Relaxed structures: amorphous Si58H42 at 2.090 g/cm³

A learned potential made each cell by melting and quenching, and DFT then relaxed it at 0 K.

A cell of the glass, at a fixed density (H60Si83), relaxed in r2SCAN+rVV10:
143
Lattice="12.3859 0 0 0 12.3859 0 0 0 12.3859" pbc="T T T"
Si 12.011 1.744 0.092
Si 10.276 10.786 0.112
Si 1.744 2.576 0.438
Si 12.293 11.846 0.38
Si 6.929 9.14 0.506
Si 9.876 6.959 0.836
H 5.46 9.148 0.803
Si 7.593 3.756 1.237
H 2.643 11.303 1.234
Si 1.577 8.595 1.312
H 3.914 3.749 1.464
H 5.795 1.549 1.625
Si 1.487 6.332 1.58
Si 8.69 1.728 1.705
Si 9.946 9.139 1.677
Si 5.398 0.119 1.76
H 0.445 11.743 1.754
Si 10.949 1.993 2.05
H 6.302 3.53 1.95
Si 11.625 6.021 1.981
Si 4.951 6.528 2.06
H 4.406 9.934 2.066
Si 8.454 5.731 2.242
Si 2.957 10.215 2.189
H 3.889 7.542 2.294
H 4.077 0.128 2.43
H 1.905 0.351 2.622
Si 2.131 1.806 2.591
Si 12.077 9.123 2.611
Si 7.83 9.342 2.622
H 10.508 11.6 2.604
Si 4.148 4.469 2.743
H 11.67 1.144 3.022
H 8.119 1.273 2.986
Si 11.355 3.979 2.988
Si 6.916 7.228 3.088
H 3.448 2.106 3.19
H 0.073 10.394 3.245
Si 6.754 11.286 3.246
H 1.118 2.406 3.489
Si 2.307 5.545 3.592
H 4.865 3.607 3.686
H 7.808 12.156 3.79
Si 11.364 7.391 3.959
H 5.17 8.983 3.99
Si 10.943 11.779 4.013
Si 9.516 4.779 4.082
H 12.381 12.11 4.205
H 5.766 1.19 4.299
Si 2.59 10.549 4.425
H 5.81 10.992 4.367
H 10.181 0.563 4.497
H 8.595 3.673 4.45
H 6.423 3.815 4.5
Si 0.639 4.317 4.531
H 8.363 1.185 4.932
H 1.258 10.107 4.936
H 2.037 1.185 4.993
Si 4.133 8.955 5.05
Si 3.204 6.851 5.307
Si 7.219 7.786 5.311
Si 8.067 9.928 5.336
Si 11.337 5.622 5.442
Si 9.501 7.784 5.382
Si 10.505 9.987 5.419
Si 2.993 0.168 5.494
Si 5.109 1.173 5.643
H 10.201 3.323 5.576
Si 6.518 4.409 5.842
H 7.624 5.388 5.764
H 4.712 2.595 5.873
Si 8.609 0.923 6.373
Si 1.404 3.659 6.548
H 11.434 12.279 6.502
H 0.305 1.013 6.582
H 2.681 2.913 6.626
H 6.754 7.277 6.63
Si 4.617 5.519 6.672
H 6.935 3.344 6.788
Si 12.24 9.049 6.796
H 2.453 12.222 6.84
Si 9.976 2.696 6.91
Si 10.151 11.668 6.946
Si 1.693 7.521 6.952
Si 4.938 9.603 7.135
Si 12.204 2.231 7.262
Si 6.979 10.658 7.264
Si 6.58 0.526 7.364
H 3.805 4.518 7.406
Si 10.406 7.841 7.559
H 3.964 1.668 7.743
H 5.109 6.425 7.739
H 0.296 10.135 7.717
H 8.236 5.267 7.798
Si 11.193 5.722 7.768
Si 1.079 5.493 7.938
H 2.646 8.186 7.9
H 5.081 8.319 7.881
H 0.988 12.017 8.108
Si 9.369 4.435 8.293
H 2.231 10.398 8.454
Si 3.64 10.833 8.64
H 7.045 2.979 8.774
Si 3.72 0.787 8.909
H 0.416 7.87 9.063
Si 10.529 11.757 9.213
H 2.342 1.147 9.318
H 1.624 5.248 9.294
Si 7.389 9.838 9.374
Si 0.377 12.359 9.406
Si 7.08 1.647 9.471
Si 0.249 2.27 9.491
H 6.156 5.627 9.476
Si 9.19 8.353 9.472
H 2.839 6.635 9.654
H 4.489 3.978 9.808
H 1.44 3.062 9.906
Si 5.74 8.349 10.109
Si 9.202 1.003 10.268
Si 0.113 8.386 10.419
Si 10.655 9.817 10.425
Si 5.592 4.703 10.51
Si 5.125 1.322 10.649
Si 9.258 4.39 10.587
Si 3.648 7.466 10.58
Si 10.784 2.675 10.764
Si 4.278 10.043 10.796
Si 9.106 6.639 11.061
H 2.715 5.002 11.24
H 12.079 7.201 11.23
Si 1.488 11.39 11.191
Si 7.316 3.418 11.366
H 4.684 2.451 11.508
H 0.328 4.972 11.462
Si 2.048 9.114 11.468
Si 7.222 10.94 11.472
H 2.67 12.248 11.487
Si 6.97 7.216 11.703
H 2.723 1.965 11.894
Si 5.166 11.834 11.945
Si 4.938 6.237 12.126
Si 1.61 4.812 12.215
Si 8.703 0.101 12.34

A cell of the glass, at a fixed density (H60Si83), relaxed in r2SCAN+rVV10:
143
Lattice="12.3859 0 0 0 12.3859 0 0 0 12.3859" pbc="T T T"
H 2.55 12.161 0.059
Si 11.74 0.02 0.177
H 9.732 5.185 0.242
H 10.618 7.152 0.289
Si 5.891 0.739 0.358
H 4.587 1.458 0.432
H 5.052 6.859 0.5
Si 9.593 9.716 0.538
H 11.052 9.411 0.572
H 9.119 2.843 0.705
Si 9.475 12.061 0.679
H 7.212 5.962 0.767
H 0.41 11.87 1.075
H 6.925 1.474 1.164
H 2.577 2.536 1.155
Si 1.857 9.288 1.246
Si 5.484 3.756 1.268
Si 2.891 11.369 1.269
Si 4.623 5.855 1.495
H 3.149 5.987 1.623
Si 11.008 6.674 1.647
Si 5.17 11.35 1.641
Si 12.213 3.108 1.658
Si 6.108 9.282 1.687
Si 0.511 5.362 1.829
Si 9.928 3.181 1.911
Si 7.629 6.413 2.118
Si 3.508 2.98 2.217
Si 8.297 8.678 2.251
Si 0.044 10.061 2.619
Si 9.511 5.282 2.716
H 2.871 4.167 2.87
Si 8.867 12.233 2.981
Si 0.101 1.279 3.1
Si 6.651 2.936 3.093
Si 2.028 0.011 3.164
H 5.962 1.625 3.25
Si 2.623 8.492 3.317
Si 11.483 8.121 3.372
Si 11.095 11.809 3.437
Si 8.789 2.083 3.505
Si 5.703 6.247 3.451
Si 4.986 8.386 3.554
Si 1.039 6.777 3.698
Si 5.062 12.041 3.827
Si 3.665 1.457 3.95
Si 9.348 8.21 4.347
Si 1.8 10.429 4.382
H 1.63 3.569 4.51
Si 7.179 11.537 4.518
Si 5.625 4.301 4.681
Si 0.692 2.496 4.943
Si 9.246 5.885 4.946
Si 6.115 9.531 5.252
Si 12.164 11.002 5.359
H 9.125 9.166 5.459
Si 4.095 10.674 5.488
Si 9.646 1.994 5.637
H 10.06 0.571 5.769
H 1.47 1.533 5.78
Si 4.14 2.826 5.809
Si 0.744 6.163 5.897
H 3.27 6.959 5.866
Si 7.474 4.666 5.965
H 11.482 9.829 5.957
H 9.485 10.998 6.206
Si 11.413 3.209 6.323
H 5.303 2.138 6.442
H 1.636 5.069 6.352
Si 11.005 5.448 6.392
Si 7.022 0.37 6.536
H 1.734 9.05 6.597
H 1.004 7.373 6.716
Si 7.828 2.51 6.894
H 10.713 7.976 7.037
Si 0.48 12.359 7.099
Si 6.205 6.131 7.188
Si 3.892 6.596 7.174
Si 4.904 12.037 7.207
Si 6.597 8.399 7.267
H 1.39 3.009 7.369
Si 8.732 11.425 7.419
Si 2.819 3.169 7.74
Si 2.474 9.67 7.726
Si 2.641 11.992 7.738
H 10.678 5.746 7.803
H 0.124 11.246 8.043
Si 11.831 1.82 8.124
H 11.336 9.97 8.194
H 5.636 3.448 8.302
Si 10.56 8.72 8.312
H 9.747 12.078 8.268
H 7.993 2.447 8.361
Si 4.442 8.523 8.443
H 10.505 1.241 8.465
Si 8.331 9.412 8.481
Si 2.797 5.251 8.756
H 9.253 6.226 8.773
H 1.674 9.254 8.932
H 9.461 3.214 9.036
Si 6.16 4.689 8.963
Si 5.281 10.697 9.033
H 7.535 4.383 9.421
H 11.13 7.938 9.432
H 6.357 0.46 9.487
H 12.119 6.177 9.481
H 11.29 11.741 9.592
H 4.551 1.622 9.813
Si 3.12 2.018 9.758
H 7.223 6.851 9.791
Si 2.008 0.016 9.921
Si 0.74 5.213 9.995
Si 12.252 3.045 10.069
Si 8.634 6.515 10.091
H 9.501 12.306 10.103
Si 4.511 5.411 10.334
Si 7.114 10.067 10.328
Si 9.965 3.016 10.42
H 6.514 2.663 10.452
H 0.185 9.975 10.598
Si 12.35 11.445 10.57
Si 6.812 1.226 10.683
Si 4.35 7.691 10.682
H 9.301 7.673 10.711
H 1.29 8.283 10.707
Si 3.781 11.216 10.683
H 2.921 3.004 10.854
Si 9.052 0.932 11.083
H 7.638 11.253 11.053
H 4.361 4.551 11.513
Si 8.895 4.722 11.501
H 3.51 9.996 11.484
H 4.678 12.056 11.518
H 9.117 9.245 11.592
Si 2.24 7.857 11.775
Si 6.194 8.54 11.833
H 7.173 7.429 11.892
H 7.595 4.219 11.99
Si 0.348 2.053 12.081
H 1.759 1.611 12.198
H 2.634 4.647 12.168
Si 1.556 5.661 12.16
H 5.813 3.303 12.291

A cell of the glass, at a fixed density (H60Si83), relaxed in r2SCAN+rVV10:
143
Lattice="12.3859 0 0 0 12.3859 0 0 0 12.3859" pbc="T T T"
Si 7.453 4.083 0.066
H 11.825 1.812 0.243
Si 11.089 4.738 0.235
Si 9.553 3.05 0.316
H 10.488 8.948 0.447
Si 9.094 9.449 0.398
Si 7.72 0.286 0.595
Si 7.444 7.877 0.588
Si 2.058 9.831 0.703
Si 3.748 6.096 1.18
Si 1.025 11.831 1.19
Si 0.484 8.215 1.321
H 9.69 2.236 1.546
Si 4.187 9.422 1.605
Si 1.552 6.221 1.75
Si 2.025 2.701 1.9
H 8.918 5.905 1.947
Si 8.907 11.21 1.88
Si 4.632 0.399 2.033
Si 6.069 3.737 1.98
H 12.195 11.415 1.954
Si 10.401 5.829 2.136
Si 6.633 1.542 2.229
H 0.723 3.28 2.331
Si 3.788 4.121 2.301
H 11.231 1.103 2.499
Si 2.419 0.617 2.636
Si 6.974 7.12 2.694
Si 4.712 7.477 2.658
Si 11.117 7.935 2.83
H 10.037 8.974 2.826
Si 10.183 0.257 3.124
Si 5.201 10.837 3.056
H 0.546 9.882 3.28
H 11.495 3.146 3.493
Si 7.444 10.79 3.642
Si 6.856 5.04 3.729
Si 10.624 4.305 3.832
Si 2.421 5.39 3.772
Si 8.23 1.34 3.922
H 10.805 11.861 4.213
H 4.93 1.506 4.337
Si 7.447 8.616 4.326
Si 8.525 3.588 4.426
H 0.196 0.796 4.522
Si 1.492 0.092 4.675
Si 3.748 6.994 4.677
Si 1.032 10.193 4.652
H 3.312 3.14 4.763
H 0.969 2.929 5.112
Si 11.089 7.522 5.142
H 6.211 8.502 5.165
H 10.408 10.204 5.211
Si 4.495 10.632 5.253
H 10.878 1.09 5.381
Si 7.049 12.359 5.383
Si 4.245 2.194 5.456
Si 1.305 4.326 5.483
Si 2.835 8.99 5.475
Si 5.515 5.664 5.578
Si 11.609 5.304 5.711
Si 8.862 7.696 5.838
H 3.903 11.883 5.76
Si 11.572 9.643 5.965
H 5.655 10.3 6.101
H 8.347 6.342 6.17
H 6.372 6.553 6.399
Si 2.586 0.974 6.502
H 9.985 11.805 6.523
Si 10.728 1.837 6.638
Si 8.823 3.149 6.637
H 0.222 12.066 6.659
H 11.942 2.686 6.771
Si 5.337 3.677 6.818
Si 8.584 11.545 6.923
H 1.659 1.955 7.131
H 4.572 6.84 7.4
H 5.598 8.687 7.413
Si 10.173 4.768 7.452
Si 1.801 8.367 7.451
Si 8.652 9.303 7.537
Si 2.134 4.636 7.635
Si 12.181 7.156 7.557
H 2.87 12.36 7.56
H 10.691 0.992 7.839
H 3.852 10.314 7.848
H 9.752 6.101 7.924
Si 7.039 2.599 7.956
Si 3.223 6.665 7.982
H 6.603 1.184 8.058
Si 10.837 8.976 8.149
Si 0.184 11.797 8.119
Si 5.136 9.744 8.339
H 8.436 12.192 8.267
H 6.095 10.87 8.404
H 11.136 11.543 8.41
H 7.713 5.253 8.495
Si 3.85 3.474 8.568
H 7.706 9.144 8.667
H 0.505 0.688 8.775
H 6.358 7.264 8.838
H 3.778 2.019 8.858
H 8.753 7.318 8.934
Si 0.42 5.365 8.994
Si 1.323 9.998 9.047
H 1.296 2.341 9.231
H 11.494 2.381 9.227
H 7.212 3.135 9.335
Si 11.141 3.812 9.292
Si 7.552 6.509 9.269
H 4.139 12.319 9.259
H 5.957 5.239 9.481
H 10.482 6.183 9.804
Si 4.73 4.839 10.211
Si 3.503 6.774 10.242
Si 11.699 9.704 10.161
H 6.974 11.477 10.213
H 9.779 12.315 10.151
H 10.06 3.958 10.282
Si 1.649 1.581 10.445
Si 4.568 8.817 10.398
Si 3.284 12.354 10.479
Si 1.263 6.533 10.79
Si 2.727 10.141 10.851
Si 10.835 11.706 10.999
Si 10.263 6.371 11.265
H 6.962 3.18 11.377
H 8.858 9.849 11.358
H 9.781 2.227 11.492
H 5.22 4.342 11.508
Si 7.951 6.183 11.519
Si 11.945 7.93 11.597
Si 6.432 11.413 11.595
Si 0.072 0.709 11.842
H 5.338 1.89 11.821
H 3.685 3.541 11.949
H 8.506 1.039 11.984
Si 2.299 3.05 12.049
Si 4.773 0.53 12.087
H 4.305 6.394 12.225
Si 5.755 9.316 12.284
H 10.256 11.398 12.334
Si 0.963 4.876 12.365

A cell of the glass, at a fixed density (H60Si83), relaxed in r2SCAN+rVV10:
143
Lattice="12.3859 0 0 0 12.3859 0 0 0 12.3859" pbc="T T T"
H 7.081 3.535 0.041
Si 9.092 1.064 0.081
H 9.314 5.403 0.115
H 0.088 9.232 0.08
H 11.469 6.025 0.242
H 8.31 9.392 0.197
H 2.319 11.954 0.19
Si 7.026 2.066 0.289
Si 7.652 8.078 0.279
Si 1.835 4.658 0.365
Si 0.126 3.157 0.457
Si 11.108 8.909 0.554
H 11.264 3.903 0.763
Si 2.899 9.208 0.763
Si 5.073 5.268 0.949
Si 4.826 10.512 0.918
Si 1.038 11.88 0.944
H 1.594 5.959 1.045
Si 3.641 3.453 1.229
H 7.399 10.792 1.445
Si 11.045 6.784 1.453
Si 3.958 7.278 1.551
Si 5.853 8.559 1.658
Si 8.767 6.872 1.849
Si 10.504 0.528 1.878
Si 0.255 1.428 1.932
H 9.983 3.773 1.973
Si 10.427 10.602 2.009
Si 7.133 5.192 2.127
H 3.102 0.535 2.157
Si 4.472 12.348 2.249
Si 6.227 1.466 2.344
Si 1.647 10.192 2.444
H 1.414 7.143 2.685
Si 8.224 10.64 2.672
Si 8.772 3.772 2.829
H 3.043 5.564 3.02
H 3.527 7.486 2.968
H 8.456 2.36 3.126
H 0.638 4.925 3.081
Si 0.217 6.349 3.086
H 9.809 0.846 3.15
H 5.929 2.659 3.194
H 2.635 11 3.236
H 11.056 10.095 3.268
Si 3.24 2.932 3.49
Si 8.409 8.471 3.495
H 12.182 11.839 3.723
Si 7.333 0.062 3.863
Si 1.082 2.284 3.922
Si 6.261 7.938 3.878
H 4.054 1.842 4.076
H 9.078 4.477 4.102
Si 3.836 5.03 4.148
Si 6.071 5.647 4.105
H 11.121 4.548 4.341
Si 5.178 11.622 4.298
Si 1.032 9.17 4.421
H 9.534 8.396 4.47
Si 11.843 3.49 5.079
Si 5.102 9.478 5.052
H 9.14 10.759 5.093
Si 12.24 7.299 5.151
Si 11.908 12.042 5.167
H 6.751 5.146 5.336
H 0.675 10.348 5.279
Si 8.387 1.42 5.432
H 7.787 2.779 5.41
Si 2.998 8.743 5.495
Si 1.522 0.753 5.637
Si 10.681 1.574 5.562
Si 3.28 6.444 5.847
Si 3.69 0.003 5.871
H 5.711 2.309 5.872
Si 10.306 10.561 6.014
H 7.428 8.001 6.141
H 10.024 5.037 6.329
Si 10.615 8.307 6.422
H 5.687 9.482 6.415
H 3.257 3.09 6.506
Si 1.226 6.249 6.745
H 6.896 11.134 6.651
H 8.06 0.863 6.768
H 3.621 11.251 6.834
Si 5.157 1.402 6.906
Si 2.034 2.487 7.121
Si 0.442 4.121 7.086
H 6.226 6.444 7.094
Si 8.529 7.681 7.08
H 6.447 3.726 7.363
Si 9.173 5.491 7.473
Si 4.813 6.533 7.531
Si 2.49 9.542 7.689
Si 6.356 12.006 7.723
Si 10.881 1.347 7.848
Si 10.003 11.573 8.035
H 4.735 2.156 8.097
Si 7.625 3.998 8.218
H 5.686 9.307 8.438
H 5.259 11.305 8.43
H 2.357 2.039 8.503
H 4.599 5.399 8.454
Si 1.261 7.78 8.48
Si 11.421 7.962 8.621
Si 4.422 8.563 8.599
H 4.184 3.476 8.817
Si 8.941 2.181 8.902
H 7.465 9.998 8.899
Si 8.129 0.035 9.097
Si 8.517 8.947 9.058
Si 1.97 11.456 9.078
H 3.205 12.293 9.125
Si 12.24 4.323 9.3
Si 0.086 0.56 9.39
Si 10.516 5.864 9.392
Si 10.607 9.889 9.458
H 5.948 1.565 9.788
H 6.156 8.082 10.104
Si 3.691 3.855 10.156
Si 7.214 5.196 10.172
H 5.556 10.395 10.245
H 11.661 12.088 10.295
Si 1.757 5.006 10.428
Si 7.479 7.476 10.443
H 1.878 10.749 10.393
Si 1.924 7.243 10.585
Si 12.179 2.469 10.664
Si 4.191 7.589 10.676
H 11.072 10.319 10.787
Si 9.904 2.585 10.942
Si 5.099 5.444 11.048
Si 5.57 1.082 11.15
Si 9.265 4.82 11.143
H 9.117 10.494 11.344
Si 8.211 11.656 11.294
Si 5.938 11.208 11.425
H 2.355 1.362 11.527
H 0.891 7.612 11.582
Si 3.615 2.129 11.689
H 4.678 8.548 11.702
H 10.264 8.618 11.756
H 2.126 9.437 11.904
H 0.005 11.561 12.305

A cell of the glass, at a fixed density (H60Si82), relaxed in r2SCAN+rVV10:
142
Lattice="12.3372 0 0 0 12.3372 0 0 0 12.3372" pbc="T T T"
H 1.985 8.903 0.078
Si 2.614 5.701 0.223
H 0.75 3.624 0.267
Si 3.334 1.854 0.405
Si 7.82 4.066 0.373
H 7.093 0.176 0.527
H 1.192 5.889 0.614
H 9.182 9.467 0.602
Si 5.493 4.062 0.716
H 2.909 4.318 0.672
Si 3.888 12.003 0.669
Si 8.06 6.332 0.924
H 10.97 7.323 1.041
H 9.744 11.858 1.002
Si 10.98 0.322 1.238
H 0.906 7.886 1.248
Si 3.996 7.217 1.285
H 1.424 11.072 1.3
Si 5.9 6.087 1.717
H 11.889 4.833 1.95
H 6.278 1.137 2.118
H 10.57 9.209 2.063
Si 6.358 9.699 2.088
Si 8.654 3.026 2.175
Si 0.324 11.434 2.244
H 8.027 1.694 2.29
Si 4.111 2.975 2.288
H 11.933 2.883 2.531
Si 10.669 2.129 2.618
H 1.219 3.113 2.567
Si 4.424 10.893 2.645
H 7.972 0.024 2.671
Si 0.666 7.65 2.686
H 6.378 8.364 2.764
Si 9.323 6.38 2.899
H 2.042 5.253 2.963
Si 11.581 5.859 2.983
Si 11.697 9.492 2.994
Si 7.974 10.951 3.108
H 9.369 10.49 3.183
H 2.402 1.052 3.272
Si 5.696 1.729 3.343
Si 2.863 7.574 3.297
Si 2.239 3.839 3.368
Si 8.246 4.536 3.84
Si 6.087 5.364 3.898
Si 1.342 0.252 4.009
H 6.67 2.527 4.124
H 5.001 4.375 4.144
Si 3.344 9.592 4.181
H 3.275 6.518 4.271
H 11.174 9.638 4.361
Si 5.058 12.223 4.444
H 8.514 9.023 4.62
Si 9.106 7.678 4.832
Si 10.227 1.825 4.887
H 0.72 8.099 4.872
H 10.576 11.525 4.886
Si 6.731 10.818 5.046
H 9.107 0.858 5.089
Si 11.699 4.984 5.143
H 4.615 2.858 5.297
Si 1.628 10.646 5.342
H 10.484 7.923 5.354
Si 0.123 1.538 5.475
Si 1.225 3.615 5.505
Si 5.234 9.091 5.476
Si 9.652 3.942 5.573
Si 5.804 6.848 5.638
Si 3.196 0.183 5.711
Si 10.257 11.261 6.307
Si 0.71 8.183 6.358
Si 3.947 2.226 6.459
Si 7.873 6.816 6.621
H 7.075 2.145 6.701
H 4.888 6.115 6.701
Si 8.07 10.7 6.833
H 5.582 4.011 6.965
Si 11.874 6.323 6.991
H 10.452 0.187 7.08
H 4.987 1.564 7.309
Si 11.687 9.78 7.317
H 11.063 3.613 7.421
Si 8.53 4.738 7.432
Si 2.599 3.755 7.498
Si 2.657 7.754 7.503
Si 6.73 3.299 7.58
H 10.537 6.653 7.558
Si 4.254 9.396 7.553
Si 2.832 11.199 7.595
Si 0.477 1.081 7.697
H 1.876 1.576 7.869
Si 8.078 8.677 7.923
H 0.298 5.588 8.034
Si 3.662 5.766 8.067
H 8.367 0.956 8.267
Si 0.648 11.257 8.495
Si 11.687 2.914 8.568
H 9.272 4.814 8.712
Si 7.852 11.967 8.702
Si 10.156 9.007 8.818
H 5.041 9.372 8.824
H 5.819 6.958 8.907
H 7.092 8.845 9.031
H 0.329 3.863 9.154
H 10.054 0.785 9.303
Si 3.73 0.058 9.367
H 3.197 1.465 9.386
Si 1.592 7.76 9.548
H 0.122 7.932 9.475
H 10.767 5.416 9.588
H 10.543 7.821 9.596
Si 6.308 2.54 9.749
Si 5.963 0.266 9.819
Si 2.413 3.497 9.896
Si 10.309 2 10.102
Si 9.34 10.772 10.083
Si 2.569 5.767 10.248
H 9.066 6.322 10.312
Si 5.966 6.704 10.372
H 5.726 5.245 10.549
Si 0.46 11.453 10.799
H 10.273 11.596 10.887
Si 8.269 2.624 10.984
H 0.26 4.912 11
Si 11.211 5.415 10.994
Si 4.498 3.186 11.094
Si 8.125 7.146 11.11
Si 2.649 9.083 11.083
Si 2.726 11.344 11.144
H 12.195 10.245 11.433
H 10.713 8.666 11.467
Si 11.845 1.076 11.571
Si 4.69 8.208 11.633
Si 8.461 9.339 11.64
H 8.171 1.394 11.835
Si 1.293 2.49 11.807
H 10.384 4.493 11.821
H 0.492 7.796 11.841
Si 11.405 7.478 11.978
Si 5.978 11.981 12.033
Si 6.297 9.738 12.152

A cell of the glass, at a fixed density (H60Si83), relaxed in r2SCAN+rVV10:
143
Lattice="12.3859 0 0 0 12.3859 0 0 0 12.3859" pbc="T T T"
Si 9.688 9.434 0.013
H 7.258 7.308 0.144
Si 8.766 5.021 0.281
Si 10.168 3.174 0.417
H 6.285 11.286 0.353
H 9.323 6.359 0.541
H 0.53 1.17 0.649
Si 1.827 4.105 0.616
Si 4.107 4.533 0.662
Si 7.09 2.022 0.84
Si 9.841 11.72 0.761
Si 1.141 7.67 0.916
Si 4.585 8.806 0.956
H 4.946 7.37 1.121
Si 11.264 8.233 1.289
H 1.279 6.284 1.453
Si 6.174 10.337 1.499
Si 1.538 11.168 1.574
H 10.661 6.941 1.714
H 10.208 3.053 1.895
Si 7.509 4.089 1.882
H 8.867 11.778 1.907
Si 8.145 9.269 1.956
Si 2.54 9.127 2.071
Si 3.265 0.265 2.158
Si 11.713 11.648 2.17
H 12.195 2.624 2.275
Si 0.307 4.018 2.324
H 11.628 5.055 2.268
H 7.77 7.852 2.291
Si 5.438 4.741 2.513
H 3.207 6.438 2.733
Si 6.482 1.102 2.835
Si 5.159 11.624 3.092
Si 11.2 9.597 3.17
H 5.605 5.996 3.274
H 5.23 7.885 3.41
H 7.808 0.982 3.5
H 2.862 8.884 3.503
Si 3.027 2.011 3.757
Si 5.176 2.799 3.758
Si 11.12 0.642 3.919
Si 8.412 3.764 3.941
Si 9.024 10.003 3.921
H 10.721 7.494 3.999
Si 1.722 3.954 4.072
Si 2.837 5.967 4.091
H 11.355 3.794 4.306
Si 10.343 2.71 4.428
H 8.342 7.21 4.452
H 1.428 10.39 4.59
H 4.104 5.739 4.837
Si 5.622 8.326 4.77
Si 0.425 9.314 4.769
H 2.787 11.546 4.803
H 11.949 5.694 4.958
Si 9.231 12.036 4.951
Si 7.891 8.461 5.148
Si 10.776 6.583 5.169
Si 5.23 10.536 5.152
Si 2.494 0.467 5.414
Si 6.724 3.097 5.397
Si 1.794 7.536 5.43
Si 8.833 5.438 5.453
Si 0.293 0.937 5.609
H 5.093 0.711 5.725
H 6.512 10.958 5.815
H 2.925 8.425 5.864
Si 0.872 3.168 6.058
H 4.16 10.758 6.144
Si 7.905 1.192 6.164
H 3.935 4.113 6.377
Si 6.76 5.173 6.482
Si 5.221 6.904 6.525
Si 9.841 2.325 6.726
Si 11.753 9.68 6.75
H 3.127 0.609 6.751
Si 10.149 11.291 6.942
Si 5.852 0.575 6.992
H 3.859 6.571 7.017
Si 2.679 4.1 7.172
Si 10.627 7.694 7.199
Si 1.484 6.188 7.334
Si 11.339 0.76 7.43
Si 9.826 4.488 7.37
Si 12.118 4.637 7.393
Si 8.398 8.357 7.42
H 2.334 10.508 7.653
H 5.321 11.809 7.744
H 7.066 4.932 7.918
H 5.195 3.806 7.955
H 1.824 0.287 8.217
Si 5.584 2.443 8.32
Si 6.396 7.66 8.349
Si 1.125 9.868 8.252
H 4.367 10.057 8.281
Si 8.859 10.329 8.569
H 8.493 1.52 8.928
Si 0.572 0.544 8.967
H 4.189 2.067 9.137
Si 1.295 7.735 9.098
Si 5.39 9.542 9.235
H 6.713 2.546 9.265
Si 2.991 3.237 9.296
H 6.623 0.204 9.402
Si 11.387 7.608 9.371
Si 9.095 4.802 9.533
H 8.036 5.819 9.485
H 3.496 11.969 9.549
Si 0.272 4.367 9.634
H 4.034 6.295 9.605
Si 7.011 11.186 9.716
H 10.156 12.364 9.738
H 10.616 2.331 9.806
H 1.535 5.181 9.81
Si 9.537 1.312 9.947
Si 5.488 6.269 9.941
H 5.938 4.861 10.021
Si 0.021 10.97 9.989
H 8.502 3.546 10.056
Si 10.506 9.657 10.129
Si 1.081 2.326 10.226
H 3.694 4.142 10.23
H 8.37 7.339 10.35
Si 11.006 5.668 10.56
H 5.542 2.943 10.747
Si 3.479 11.487 10.962
H 6.982 9.107 11.057
Si 4.136 9.249 11.147
H 7.433 11.267 11.137
Si 2.032 8.246 11.23
H 5.652 6.902 11.265
H 7.807 5.074 11.539
Si 7.99 8.13 11.539
Si 1.477 10.56 11.671
H 1.352 4.927 11.857
H 11.281 5.911 12.001
Si 5.17 2.642 12.136
H 4.26 5.658 12.088
Si 9.021 1.289 12.166
H 11.553 3.292 12.264
Si 3.716 0.886 12.375
Si 1.644 1.902 12.364
